Relaxed surfaces of AuGa (P21/m)

Miller indices refer to the conventional cell with roughly a = 6.3 Å, b = 3.4 Å, c = 9.8 Å, beta = 100.6°. A slab's termination, or an adsorbate's site, needn't be the most stable one. Unless it was free, the lattice is the bulk crystal's, which may come from another functional.

A (11-1) slab (18 Au and 18 Ga atoms), relaxed in RPBE with the first 14 atoms held:
36
Lattice="7.3546 0 0 -3.4255 10.1339 0 0 0 23.1929" pbc="T T F"
Ga 1.841 3.23 9.929
Ga 0.302 7.597 10.187
Ga 3.867 6.686 10.327
Au -1.984 8.904 10.701
Au 2.387 9.032 11.075
Au 1.677 5.62 11.431
Ga 3.536 0.293 11.575
Ga 0.244 1.092 11.618
Au -1.322 5.899 11.762
Au 5.323 2.488 12.118
Au 2.34 2.616 12.492
Ga 3.843 4.833 12.866
Ga 0.054 3.922 13.006
Ga -1.485 8.29 13.264
Ga 2.184 7.109 7.278
Ga -1.828 6.31 7.549
Au -0.148 8.445 7.691
Au 4.249 8.71 7.751
Au 3.409 4.923 8.426
Au 0.495 5.271 8.478
Ga 1.986 9.892 8.491
Ga 2.017 0.522 8.57
Au -0.268 1.827 9.025
Au 4.111 2.016 9.159
Ga 5.76 4.107 9.63
Ga 1.95 7.412 13.563
Au 3.599 9.503 14.034
Au 0.623 9.692 14.168
Ga 1.764 0.863 14.622
Ga 5.724 1.628 14.702
Au -0.139 6.248 14.715
Au 4.301 6.597 14.767
Au 3.462 2.809 15.442
Au 0.504 3.075 15.502
Ga 2.184 5.209 15.644
Ga 5.526 4.41 15.915

A (11-1) slab (18 Au and 18 Ga atoms), relaxed in RPBE with the first 22 atoms held:
36
Lattice="7.3546 0 0 -3.4255 10.1339 0 0 0 23.1929" pbc="T T F"
Ga 2.184 7.109 6.028
Ga -1.828 6.31 6.299
Au -0.148 8.445 6.441
Au 4.249 8.71 6.501
Au 3.409 4.923 7.176
Au 0.495 5.271 7.228
Ga 1.986 9.892 7.241
Ga 2.017 0.522 7.32
Au -0.268 1.827 7.775
Au 4.111 2.016 7.909
Ga 5.76 4.107 8.38
Ga 1.841 3.23 8.679
Ga 0.302 7.597 8.937
Ga 3.867 6.686 9.077
Au -1.984 8.904 9.451
Au 2.387 9.032 9.825
Au 1.677 5.62 10.181
Ga 3.536 0.293 10.325
Ga 0.244 1.092 10.368
Au -1.322 5.899 10.512
Au 5.323 2.488 10.868
Au 2.34 2.616 11.242
Ga 3.886 4.731 11.424
Ga 0.053 3.915 11.66
Ga -1.297 7.942 12.391
Ga 1.919 7.158 12.486
Au 3.672 9.173 12.703
Au 0.71 9.568 12.865
Ga 1.752 0.646 13.217
Ga 5.884 1.383 13.337
Au 4.333 6.278 13.547
Au -0.06 5.848 13.706
Au 3.545 2.367 14.178
Au 0.57 2.852 14.151
Ga 2.36 4.797 14.412
Ga 5.505 4.054 14.657

A (11-1) slab with N added as an adsorbate (18 Au, 18 Ga and 1 N atoms), relaxed in RPBE with the first 22 atoms held:
37
Lattice="7.3546 0 0 -3.4255 10.1339 0 0 0 23.1929" pbc="T T F"
Ga 2.184 7.109 6.028
Ga -1.828 6.31 6.299
Au -0.148 8.445 6.441
Au 4.249 8.71 6.501
Au 3.409 4.923 7.176
Au 0.495 5.271 7.228
Ga 1.986 9.892 7.241
Ga 2.017 0.522 7.32
Au -0.268 1.827 7.775
Au 4.111 2.016 7.909
Ga 5.76 4.107 8.38
Ga 1.841 3.23 8.679
Ga 0.302 7.597 8.937
Ga 3.867 6.686 9.077
Au -1.984 8.904 9.451
Au 2.387 9.032 9.825
Au 1.677 5.62 10.181
Ga 3.536 0.293 10.325
Ga 0.244 1.092 10.368
Au -1.322 5.899 10.512
Au 5.323 2.488 10.868
Au 2.34 2.616 11.242
Ga 3.884 4.737 11.549
Ga 0.058 3.958 11.688
Ga 1.953 7.555 12.144
Ga -1.43 7.974 12.182
Au 3.773 9.435 12.701
N 0.288 7.906 13.073
Ga 1.659 0.978 13.436
Ga 5.92 1.599 13.384
Au 4.096 6.566 13.515
Au 0.653 9.98 13.615
Au 0.457 3.202 14.235
Au -0.243 6.068 14.198
Au 3.538 2.591 14.286
Ga 2.31 5.022 14.57
Ga 5.325 4.357 14.685

A (11-1) slab with N added as an adsorbate (18 Au, 18 Ga and 1 N atoms), relaxed in RPBE with the first 22 atoms held:
37
Lattice="7.3546 0 0 -3.4255 10.1339 0 0 0 23.1929" pbc="T T F"
Ga 2.184 7.109 6.028
Ga -1.828 6.31 6.299
Au -0.148 8.445 6.441
Au 4.249 8.71 6.501
Au 3.409 4.923 7.176
Au 0.495 5.271 7.228
Ga 1.986 9.892 7.241
Ga 2.017 0.522 7.32
Au -0.268 1.827 7.775
Au 4.111 2.016 7.909
Ga 5.76 4.107 8.38
Ga 1.841 3.23 8.679
Ga 0.302 7.597 8.937
Ga 3.867 6.686 9.077
Au -1.984 8.904 9.451
Au 2.387 9.032 9.825
Au 1.677 5.62 10.181
Ga 3.536 0.293 10.325
Ga 0.244 1.092 10.368
Au -1.322 5.899 10.512
Au 5.323 2.488 10.868
Au 2.34 2.616 11.242
Ga 3.858 4.788 11.549
Ga 0.049 3.892 11.733
Ga 1.735 8.613 12.422
Ga -1.411 7.819 12.494
Au 0.683 6.293 12.979
Au -3.255 9.696 12.966
Au 3.141 0.05 13.063
Ga 5.585 1.309 13.3
Au 3.622 6.787 13.251
Ga 1.244 1.805 13.807
Au -0.653 3.552 14.377
Au 3.672 2.396 14.624
Ga 1.607 4.787 14.85
Ga 4.65 5.021 14.86
N 3.147 4.216 15.731

A (11-1) slab (18 Au and 18 Ga atoms), relaxed in RPBE with the first 22 atoms held:
36
Lattice="7.3546 0 0 -3.4255 10.1339 0 0 0 23.1929" pbc="T T F"
Ga 2.184 7.109 6.028
Ga -1.828 6.31 6.299
Au -0.148 8.445 6.441
Au 4.249 8.71 6.501
Au 3.409 4.923 7.176
Au 0.495 5.271 7.228
Ga 1.986 9.892 7.241
Ga 2.017 0.522 7.32
Au -0.268 1.827 7.775
Au 4.111 2.016 7.909
Ga 5.76 4.107 8.38
Ga 1.841 3.23 8.679
Ga 0.302 7.597 8.937
Ga 3.867 6.686 9.077
Au -1.984 8.904 9.451
Au 2.387 9.032 9.825
Au 1.677 5.62 10.181
Ga 3.536 0.293 10.325
Ga 0.244 1.092 10.368
Au -1.322 5.899 10.512
Au 5.323 2.488 10.868
Au 2.34 2.616 11.242
Ga 3.883 4.737 11.445
Ga 0.052 3.918 11.679
Ga -1.358 8.019 12.307
Ga 1.913 7.204 12.461
Au 3.646 9.239 12.721
Au 0.687 9.589 12.879
Ga 1.754 0.694 13.221
Ga 5.835 1.431 13.368
Au 4.308 6.326 13.528
Au -0.091 5.95 13.677
Au 3.501 2.474 14.192
Au 0.543 2.898 14.172
Ga 2.296 4.9 14.469
Ga 5.495 4.12 14.605
